Relaxed structures: Pn-3m Cu2O(110) on Fd-3m MgAl2O4(110)

2 cells of Cu2O(110) on 1 of MgAl2O4(110), with [1-10] along [1-10]; the film is strained by −4.9% and −4.9% in the plane and +7.8% along its normal. The learned potential PET-MAD placed the film on the substrate, for up to three pairs of terminations. DFT then relaxed up to 6 Å on each side of the interface, with the rest of the substrate held and the rest of the film rigid, and the same atoms of each slab alone.

The interface (28 Al, 64 Cu, 14 Mg and 88 O atoms), relaxed in r2SCAN+rVV10:
194
Lattice="5.7005 0 0 0 8.0617 0 0 0 60.48" pbc="T T F"
O 3.697 4.549 7.685
O 2.929 1.198 7.89
Al 3.006 3.001 8.018
O 1.476 2.97 8.947
Mg 5.477 4.125 8.936
Mg 2.95 5.984 8.883
O 1.402 7.169 9.093
Al 1.571 0.89 9.164
O 4.378 7.204 9.2
Al 4.166 0.88 9.305
O 4.21 2.736 9.349
O 0.067 0.906 10.224
Al 0.059 6.991 10.376
O 2.78 1.151 10.506
O 2.862 4.902 10.632
O 0.004 5.119 10.605
Al 2.868 3.035 10.651
Mg 0.008 1.99 11.888
O 1.563 3.14 11.946
Al 1.419 5.048 11.912
Al 4.286 5.063 11.926
O 1.259 6.923 11.917
O 4.456 6.942 11.937
O 4.139 3.13 11.998
Mg 2.849 7.974 11.992
O 2.85 4.93 13.2
O 0 5.147 13.2
Al 2.85 3.023 13.353
Al 0 7.054 13.353
O 0 0.899 13.506
O 2.85 1.116 13.506
Al 1.425 1.008 14.778
Al 4.275 1.008 14.778
O 1.578 2.915 14.778
O 4.122 2.915 14.778
Mg 0 4.031 14.778
Mg 2.85 6.046 14.778
O 1.272 7.162 14.778
O 4.429 7.162 14.778
O 0 0.899 16.05
O 2.85 1.116 16.05
Al 2.85 3.023 16.203
Al 0 7.054 16.203
O 2.85 4.93 16.356
O 0 5.147 16.356
Mg 2.85 0 17.628
Mg 0 2.015 17.628
O 1.578 3.131 17.628
O 4.122 3.131 17.628
Al 1.425 5.039 17.628
Al 4.275 5.039 17.628
O 1.272 6.946 17.628
O 4.429 6.946 17.628
O 2.85 4.93 18.9
O 0 5.147 18.9
Al 2.85 3.023 19.053
Al 0 7.054 19.053
O 0 0.899 19.207
O 2.85 1.116 19.207
Al 1.425 1.008 20.479
Al 4.275 1.008 20.479
O 1.578 2.915 20.479
O 4.122 2.915 20.479
Mg 0 4.031 20.479
Mg 2.85 6.046 20.479
O 1.272 7.162 20.479
O 4.429 7.162 20.479
O 0 0.899 21.75
O 2.85 1.116 21.75
Al 2.85 3.023 21.904
Al 0 7.054 21.904
O 2.85 4.93 22.057
O 0 5.147 22.057
O 1.529 3.111 23.245
O 4.12 3.122 23.331
Al 1.431 5.068 23.341
O 1.255 6.959 23.35
Mg 2.871 7.992 23.281
Mg 5.667 1.983 23.353
Al 4.267 5.043 23.383
O 4.456 6.935 23.367
Al 2.75 3.053 24.581
O 2.84 4.874 24.598
O 0.01 5.122 24.656
O 2.99 1.165 24.78
Al 5.694 6.995 24.85
O 5.699 0.907 25.012
Al 1.574 0.915 25.981
O 1.608 2.755 25.979
Al 4.217 0.944 26.135
O 1.316 7.21 26.162
O 4.41 7.196 26.252
Mg 0.403 4.24 26.357
O 4.457 2.887 26.656
Mg 2.813 6.348 27.1
O 2.795 1.112 27.329
Al 2.751 2.982 27.489
O 2.054 4.625 27.475
Cu 5.666 6.711 27.822
Cu 5.322 2.201 28.204
O 2.997 6.935 29.074
O 5.675 5.416 29.247
O 2.916 3.02 29.311
Cu 1.606 0.03 29.412
Cu 4.376 0.04 29.514
O 0.17 1.166 29.587
Cu 4.326 4.223 29.623
Cu 1.444 4.271 29.571
Cu 2.92 6.197 30.766
Cu 2.935 2.132 30.91
Cu 0.083 6.251 30.89
Cu 0.125 2.26 31.057
Cu 1.509 4.363 32.48
Cu 4.324 4.361 32.52
O 2.92 5.527 32.495
O 0.105 7.146 32.513
Cu 1.514 0.245 32.577
Cu 4.391 0.241 32.55
O 2.954 1.371 32.577
O 0.066 3.245 32.598
Cu 0.085 2.296 34.157
Cu 2.935 2.293 34.158
Cu 0.085 6.327 34.157
Cu 2.935 6.324 34.158
Cu 1.508 0.278 35.771
Cu 4.358 0.282 35.773
O 0.083 1.418 35.773
O 2.935 3.172 35.774
Cu 1.508 4.309 35.771
Cu 4.358 4.312 35.773
O 0.083 5.449 35.773
O 2.935 7.203 35.774
Cu 0.085 2.293 37.39
Cu 2.935 2.296 37.389
Cu 0.085 6.324 37.39
Cu 2.935 6.327 37.389
Cu 1.508 0.282 39.004
Cu 4.358 0.278 39.003
O 2.934 1.418 39.005
O 0.084 3.172 39.005
Cu 1.508 4.312 39.004
Cu 4.358 4.309 39.003
O 2.934 5.449 39.005
O 0.084 7.203 39.005
Cu 0.085 2.296 40.621
Cu 2.935 2.293 40.621
Cu 0.085 6.327 40.621
Cu 2.935 6.324 40.621
Cu 1.508 0.278 42.235
Cu 4.358 0.282 42.236
O 0.083 1.418 42.236
O 2.935 3.172 42.237
Cu 1.508 4.309 42.235
Cu 4.358 4.312 42.236
O 0.083 5.449 42.236
O 2.935 7.203 42.237
Cu 0.085 2.293 43.853
Cu 2.935 2.296 43.852
Cu 0.085 6.324 43.853
Cu 2.935 6.327 43.852
Cu 1.508 0.282 45.468
Cu 4.358 0.278 45.466
O 2.934 1.418 45.468
O 0.084 3.172 45.468
Cu 1.508 4.312 45.468
Cu 4.358 4.309 45.466
O 2.934 5.449 45.468
O 0.084 7.203 45.468
Cu 0.085 2.296 47.084
Cu 2.935 2.293 47.085
Cu 0.085 6.327 47.084
Cu 2.935 6.324 47.085
Cu 1.511 0.291 48.67
Cu 4.358 0.286 48.678
O 0.083 1.428 48.697
O 2.933 3.175 48.683
Cu 1.511 4.322 48.67
Cu 4.358 4.317 48.678
O 0.083 5.459 48.697
O 2.933 7.206 48.683
Cu 2.931 2.114 50.185
Cu 2.931 6.145 50.185
Cu 0.082 2.217 50.373
Cu 0.082 6.248 50.373
Cu 1.4 0.213 51.775
Cu 4.445 0.213 51.775
O 2.923 1.231 51.81
Cu 1.4 4.244 51.775
Cu 4.445 4.244 51.775
O 2.923 5.262 51.81
O 0.073 3.042 52
O 0.073 7.073 52
Cu 2.919 2.79 52.841
Cu 2.919 6.821 52.841

The strained slab of Pn-3m Cu2O(110) alone (64 Cu and 32 O atoms), relaxed in r2SCAN+rVV10:
96
Lattice="5.7005 0 0 0 8.0617 0 0 0 38.4" pbc="T T F"
Cu 4.36 2.304 7.293
Cu 1.521 6.351 7.295
O 0.293 1.429 7.527
O 2.748 3.209 7.547
O 5.599 5.458 7.53
O 3.144 7.239 7.545
Cu 1.94 0.601 7.702
Cu 1.101 4.036 7.708
Cu 3.961 4.621 7.716
Cu 4.8 8.059 7.699
Cu 0.201 2.142 9.272
Cu 2.835 2.479 9.284
Cu 5.687 6.17 9.276
Cu 3.054 6.508 9.28
Cu 1.582 0.285 10.81
Cu 4.434 0.293 10.811
O 3.005 1.448 10.825
O 0.027 3.157 10.825
Cu 1.449 4.322 10.809
Cu 4.301 4.317 10.806
O 2.877 5.48 10.823
O 0.154 7.189 10.826
Cu 0.092 2.301 12.444
Cu 2.942 2.299 12.445
Cu 0.092 6.332 12.444
Cu 2.942 6.33 12.445
Cu 1.515 0.284 14.058
Cu 4.365 0.287 14.06
O 0.09 1.423 14.06
O 2.942 3.177 14.06
Cu 1.515 4.314 14.058
Cu 4.365 4.318 14.06
O 0.09 5.454 14.06
O 2.942 7.208 14.06
Cu 0.092 2.299 15.677
Cu 2.942 2.301 15.676
Cu 0.092 6.33 15.677
Cu 2.942 6.332 15.676
Cu 1.515 0.287 17.291
Cu 4.365 0.284 17.29
O 2.941 1.423 17.291
O 0.091 3.177 17.292
Cu 1.515 4.318 17.291
Cu 4.365 4.314 17.29
O 2.941 5.454 17.291
O 0.091 7.208 17.292
Cu 0.092 2.301 18.907
Cu 2.942 2.299 18.908
Cu 0.092 6.332 18.907
Cu 2.942 6.33 18.908
Cu 1.515 0.284 20.521
Cu 4.365 0.287 20.523
O 0.09 1.423 20.523
O 2.942 3.177 20.524
Cu 1.515 4.314 20.521
Cu 4.365 4.318 20.523
O 0.09 5.454 20.523
O 2.942 7.208 20.524
Cu 0.092 2.299 22.14
Cu 2.942 2.301 22.139
Cu 0.092 6.33 22.14
Cu 2.942 6.332 22.139
Cu 1.515 0.287 23.755
Cu 4.365 0.284 23.753
O 2.941 1.423 23.755
O 0.091 3.177 23.755
Cu 1.515 4.318 23.755
Cu 4.365 4.314 23.753
O 2.941 5.454 23.755
O 0.091 7.208 23.755
Cu 0.092 2.301 25.371
Cu 2.942 2.299 25.372
Cu 0.092 6.332 25.371
Cu 2.942 6.33 25.372
Cu 1.518 0.297 26.957
Cu 4.365 0.291 26.965
O 0.09 1.434 26.984
O 2.94 3.18 26.97
Cu 1.518 4.328 26.957
Cu 4.365 4.322 26.965
O 0.09 5.465 26.984
O 2.94 7.211 26.97
Cu 2.938 2.12 28.471
Cu 2.938 6.151 28.471
Cu 0.089 2.223 28.66
Cu 0.089 6.254 28.66
Cu 1.407 0.219 30.062
Cu 4.452 0.218 30.062
O 2.93 1.237 30.097
Cu 1.407 4.249 30.062
Cu 4.452 4.249 30.062
O 2.93 5.268 30.097
O 0.08 3.048 30.287
O 0.08 7.079 30.287
Cu 2.926 2.796 31.127
Cu 2.926 6.827 31.127
